Relaxed surfaces of K2NpO4 (I4/mmm)

Miller indices refer to the conventional cell with roughly a = 4.3 Å, c = 13.2 Å. A slab's termination, or an adsorbate's site, needn't be the most stable one. Unless it was free, the lattice is the bulk crystal's, which may come from another functional.

A (001) slab with H added as an adsorbate (1 H, 8 K, 4 Np and 16 O atoms, net moment 1 μB), relaxed in r2SCAN with the first 18 atoms held:
29
Lattice="6.0904 0 0 0 6.0904 0 0 0 26.0571" pbc="T T F"
K 0 0 6.571
O 3.045 0 6.602
O 0 3.045 6.602
K 3.045 3.045 6.571
Np 3.045 0 8.494
O 1.523 1.523 8.486
O 4.568 1.523 8.486
Np 0 3.045 8.494
O 1.523 4.568 8.486
O 4.568 4.568 8.486
O 3.045 0 10.4
O 0 3.045 10.4
K 0 0 10.467
K 3.045 3.045 10.467
K 3.045 0 13.09
K 0 3.045 13.09
O 0 0 13.158
O 3.045 3.045 13.158
Np 0.012 0.012 15.085
O 4.62 1.494 15.145
O 1.568 1.568 15.105
Np 3.061 3.061 15.097
O 1.494 4.62 15.145
O 4.524 4.524 15.219
O 0.037 0.036 16.987
K 3.01 0.099 17.008
K 0.099 3.011 17.007
O 2.911 2.911 17.417
H 3.383 3.383 18.107

A (001) slab (8 K, 4 Np and 16 O atoms), relaxed in r2SCAN with the first 18 atoms held:
28
Lattice="6.0904 0 0 0 6.0904 0 0 0 26.0571" pbc="T T F"
K 0 0 6.571
O 3.045 0 6.602
O 0 3.045 6.602
K 3.045 3.045 6.571
Np 3.045 0 8.494
O 1.523 1.523 8.486
O 4.568 1.523 8.486
Np 0 3.045 8.494
O 1.523 4.568 8.486
O 4.568 4.568 8.486
O 3.045 0 10.4
O 0 3.045 10.4
K 0 0 10.467
K 3.045 3.045 10.467
K 3.045 0 13.09
K 0 3.045 13.09
O 0 0 13.158
O 3.045 3.045 13.158
Np 0.001 0.001 15.063
O 1.524 1.524 15.072
O 4.569 1.524 15.072
Np 3.046 3.046 15.063
O 1.524 4.569 15.072
O 4.569 4.569 15.073
O 0.003 0.003 16.955
K 3.048 0.004 16.99
K 0.003 3.048 16.99
O 3.046 3.046 16.955

A (001) slab (8 K, 4 Np and 16 O atoms), relaxed in HSE06+D4 with the first 18 atoms held:
28
Lattice="6.0904 0 0 0 6.0904 0 0 0 26.0571" pbc="T T F"
K 0 0 6.571
O 3.045 0 6.602
O 0 3.045 6.602
K 3.045 3.045 6.571
Np 3.045 0 8.494
O 1.523 1.523 8.486
O 4.568 1.523 8.486
Np 0 3.045 8.494
O 1.523 4.568 8.486
O 4.568 4.568 8.486
O 3.045 0 10.4
O 0 3.045 10.4
K 0 0 10.467
K 3.045 3.045 10.467
K 3.045 0 13.09
K 0 3.045 13.09
O 0 0 13.158
O 3.045 3.045 13.158
Np 0 0 15.023
O 1.523 1.523 15.029
O 4.568 1.523 15.029
Np 3.045 3.045 15.023
O 1.523 4.568 15.029
O 4.568 4.568 15.029
O 0 0 16.878
K 3.045 0 16.917
K 0 3.045 16.917
O 3.045 3.045 16.878

A (001) slab with H added as an adsorbate (1 H, 8 K, 4 Np and 16 O atoms, net moment 1 μB), relaxed in HSE06+D4 with the first 18 atoms held:
29
Lattice="6.0904 0 0 0 6.0904 0 0 0 26.0571" pbc="T T F"
K 0 0 6.571
O 3.045 0 6.602
O 0 3.045 6.602
K 3.045 3.045 6.571
Np 3.045 0 8.494
O 1.523 1.523 8.486
O 4.568 1.523 8.486
Np 0 3.045 8.494
O 1.523 4.568 8.486
O 4.568 4.568 8.486
O 3.045 0 10.4
O 0 3.045 10.4
K 0 0 10.467
K 3.045 3.045 10.467
K 3.045 0 13.09
K 0 3.045 13.09
O 0 0 13.158
O 3.045 3.045 13.158
Np 0.013 0.013 15.046
O 4.623 1.491 15.108
O 1.571 1.571 15.072
Np 3.063 3.062 15.066
O 1.491 4.623 15.108
O 4.52 4.52 15.191
O 0.038 0.038 16.908
K 3.012 0.106 16.956
K 0.106 3.012 16.956
O 2.91 2.91 17.376
H 3.379 3.378 18.066
